Relaxed surfaces of NaHf2AgAu2O6 (C2/m)

Miller indices refer to the conventional cell with roughly a = 5.7 Å, b = 9.9 Å, c = 6.5 Å, beta = 107.1°. A slab's termination, or an adsorbate's site, needn't be the most stable one. Unless it was free, the lattice is the bulk crystal's, which may come from another functional.

A (100) slab (4 Ag, 8 Au, 8 Hf, 4 Na and 24 O atoms), relaxed in r2SCAN:
48
Lattice="6.5824 0 0 0 9.848 0 0 0 24.4912" pbc="T T F"
O 1.424 1.926 7.515
O 1.424 7.922 7.515
Na 0.295 0 7.935
O 5.7 4.924 7.954
Au 3.316 1.945 8.219
Ag 3.646 4.924 8.224
Au 3.316 7.903 8.219
O 1.58 4.924 8.296
Hf 0.364 3.311 8.382
Hf 0.364 6.537 8.382
O 5.289 2.012 8.798
O 5.289 7.836 8.798
O 0.193 0 10.423
O 0.451 3.114 10.377
O 0.451 6.734 10.377
Hf 5.541 1.611 10.816
Hf 5.541 8.237 10.816
Ag 2.25 0 10.909
Au 2.397 3.177 11.012
Na 5.648 4.924 10.958
Au 2.397 6.671 11.012
O 4.344 0 11.232
O 4.323 3.131 11.639
O 4.323 6.717 11.639
O 6.127 1.793 12.853
O 6.127 8.055 12.853
O 6.106 4.924 13.259
Na 4.802 0 13.533
Au 1.471 1.747 13.479
Au 1.471 8.101 13.479
Ag 1.617 4.924 13.582
Hf 4.909 3.313 13.676
Hf 4.909 6.535 13.676
O 3.416 1.81 14.114
O 3.675 4.924 14.068
O 3.416 8.038 14.114
O 5.161 2.912 15.693
O 5.161 6.936 15.693
Hf 3.503 1.613 16.11
Hf 3.503 8.235 16.11
O 2.287 0 16.195
Ag 0.221 0 16.267
Au 0.552 2.979 16.273
Au 0.552 6.869 16.273
O 4.75 0 16.537
Na 3.572 4.924 16.556
O 2.444 2.998 16.976
O 2.444 6.85 16.976

A (110) slab (6 Ag, 12 Au, 12 Hf, 6 Na and 36 O atoms), relaxed in r2SCAN:
72
Lattice="6.5824 0 0 1.8099 11.2399 0 0 0 29.2406" pbc="T T F"
Na 2.958 10.718 7.609
O 2.4 8.296 7.765
O 1.353 1.762 7.941
Au 4.213 7.668 8.418
Au 3.263 1.635 8.546
O 5.225 1.443 9.05
O 6.121 7.121 9.003
Hf 6.849 2.745 9.255
Hf 7.72 8.458 9.254
O 1.251 4.496 9.58
O 2.154 10.219 9.726
O 5.373 4.127 10.03
Ag 3.294 4.296 9.953
O 6.294 9.75 10.132
Ag 4.174 9.858 10.371
Hf 6.49 5.726 10.501
Hf 5.545 0.144 10.631
O 1.425 7.286 10.824
O 0.438 1.737 10.949
Au 3.347 7.029 11.408
Au 2.366 1.473 11.53
O 5.252 6.674 11.947
O 4.283 1.094 12.035
Na 5.577 3.054 12.24
Na 6.612 8.625 12.255
O 7.035 4.936 12.439
O 7.93 10.596 12.54
Au 2.361 4.577 13.072
Au 3.263 10.224 13.14
O 4.28 4.336 13.744
O 5.201 9.951 13.723
Hf 5.764 5.876 13.824
Hf 4.828 0.302 13.893
O 5.975 1.93 14.326
O 6.915 7.511 14.262
Ag 1.469 1.755 14.624
Ag 2.399 7.271 14.616
O 4.475 7.095 14.915
O 3.535 1.515 14.979
Hf 5.622 8.724 15.347
Hf 4.686 3.149 15.416
O 6.17 4.69 15.496
O 7.059 10.314 15.518
Au 2.414 10.041 16.101
Au 1.507 4.449 16.169
O 4.33 9.67 16.7
O 3.415 4.09 16.802
Na 3.838 0.401 16.986
Na 4.873 5.971 17.001
O 6.167 7.932 17.206
O 5.198 2.351 17.293
Au 1.502 7.552 17.711
Au 0.521 1.996 17.833
O 3.43 7.288 18.292
O 2.443 1.739 18.417
Hf 4.905 8.882 18.609
Hf 3.96 3.299 18.739
Ag 8.086 10.408 18.869
O 5.965 10.516 19.108
O 5.077 4.899 19.211
Ag 7.156 4.73 19.288
O 3.524 10.047 19.515
O 2.617 4.529 19.661
Hf 2.73 0.568 19.986
Hf 3.601 6.281 19.985
O 4.329 1.905 20.238
O 5.225 7.582 20.191
Au 7.187 7.391 20.695
Au 6.237 1.358 20.823
O 2.514 7.263 21.3
O 1.467 0.73 21.475
Na 2.72 9.548 21.631

A (13-1) slab (4 Ag, 8 Au, 8 Hf, 4 Na and 24 O atoms), relaxed in r2SCAN with the first 24 atoms held:
48
Lattice="7.2201 0 0 2.9165 8.896 0 0 0 24.642" pbc="T T F"
O 5.271 1.08 10.237
O 2.52 6.637 10.234
O 3.954 3.903 10.581
Au 7.961 5.846 10.826
Hf 5.786 2.949 10.93
Na 0 0 10.954
Ag 3.61 0 10.954
Hf 4.351 5.947 10.978
Au 2.176 3.05 11.082
O 6.182 4.993 11.327
O 7.617 2.259 11.674
O 4.865 7.816 11.671
O 5.389 2.524 12.968
O 3.837 5.862 12.971
O 9.74 8.685 13.315
Au 3.61 1.732 13.56
Hf 7.22 1.833 13.712
Ag 2.176 4.782 13.688
Na 5.786 4.782 13.688
Hf 4.351 7.732 13.664
Au 7.961 7.833 13.816
O 1.831 0.879 14.061
O 7.734 3.703 14.405
O 6.182 7.041 14.408
O 2.376 5.326 7.408
O 4.04 1.788 7.476
Au 2.2 1.017 7.813
O 0.344 0.179 8.03
Na 4.142 4.015 7.987
O 8.21 7.992 8.068
Hf 5.665 1.131 8.289
Ag 8.044 4.159 8.271
Hf 2.757 6.977 8.256
Au 6.44 7.16 8.491
O 6.349 2.993 8.924
O 4.656 6.349 8.926
O 6.656 1.789 15.718
O 4.046 7.33 15.716
Au 2.262 6.518 16.151
Ag 4.961 0.624 16.371
Hf 7.341 3.652 16.353
Hf 5.945 6.701 16.386
O 5.441 4.603 16.612
O 7.712 5.686 16.574
Na 1.643 0.768 16.655
Au 3.585 3.765 16.829
O 1.745 2.994 17.166
O 6.326 8.352 17.234

A (11-1) slab (6 Ag, 12 Au, 12 Hf, 6 Na and 36 O atoms), relaxed in r2SCAN:
72
Lattice="7.2201 0 0 -2.869 11.0173 0 0 0 28.2453" pbc="T T F"
Na 3.173 10.909 7.823
O 5.561 2.538 7.911
O 3.974 8.709 8.05
Ag 2.714 5.094 8.318
O 0.521 4.767 8.64
Au 3.733 2.501 8.721
O -0.813 10.295 8.673
Au 2.223 8.127 8.811
Hf -0.164 2.921 9.117
Hf -1.602 8.517 9.114
O 1.835 2.273 9.483
O 0.368 7.715 9.519
O 6.909 0.89 9.771
O 5.386 6.503 9.802
Hf 1.623 0.341 10.276
Hf 0.038 5.841 10.301
Au 5.128 0.482 10.65
Au 3.648 6.029 10.678
O -0.551 3.852 10.806
O -1.907 9.41 10.838
O 1.819 5.588 11.428
O 3.322 0.103 11.465
Na 1.469 3.285 11.9
Na 0.068 8.793 11.878
Ag 3.692 8.83 12.044
Ag 5.112 3.264 12.078
O 1.065 0.984 12.348
O -0.39 6.474 12.355
O 3.379 2.691 13.09
O 1.962 8.201 13.054
Au 6.514 0.601 13.304
Au 5.06 6.1 13.302
Hf 2.797 0.72 13.431
Hf 1.386 6.236 13.403
O 1.038 4.272 14.088
O -0.403 9.77 14.089
O 4.706 0.113 14.156
O 3.266 5.611 14.157
Hf 2.918 3.646 14.842
Hf 1.507 9.163 14.814
Au -0.756 3.783 14.943
Au -2.211 9.282 14.942
O 2.341 1.682 15.192
O 0.925 7.192 15.155
O 4.694 3.409 15.89
O 3.238 8.899 15.898
Ag 0.612 1.053 16.201
Ag -0.808 6.618 16.167
Na 2.835 6.597 16.346
Na 4.235 1.09 16.367
O 2.485 4.295 16.817
O 0.982 9.779 16.78
O 6.211 0.472 17.407
O 4.855 6.03 17.439
Au 0.656 3.854 17.567
Au -0.824 9.4 17.596
Hf 4.265 4.042 17.944
Hf 2.681 9.542 17.969
O 6.138 3.379 18.443
O 4.615 8.992 18.474
O 3.936 2.168 18.726
O 2.469 7.61 18.763
Hf 5.906 1.366 19.131
Hf 4.468 6.961 19.128
Au 2.08 1.756 19.434
Au 0.57 7.382 19.525
O 3.783 5.116 19.606
O 2.248 10.605 19.572
Ag 1.59 4.789 19.928
O 0.329 1.174 20.195
O -1.258 7.345 20.335
Na -1.739 9.991 20.422
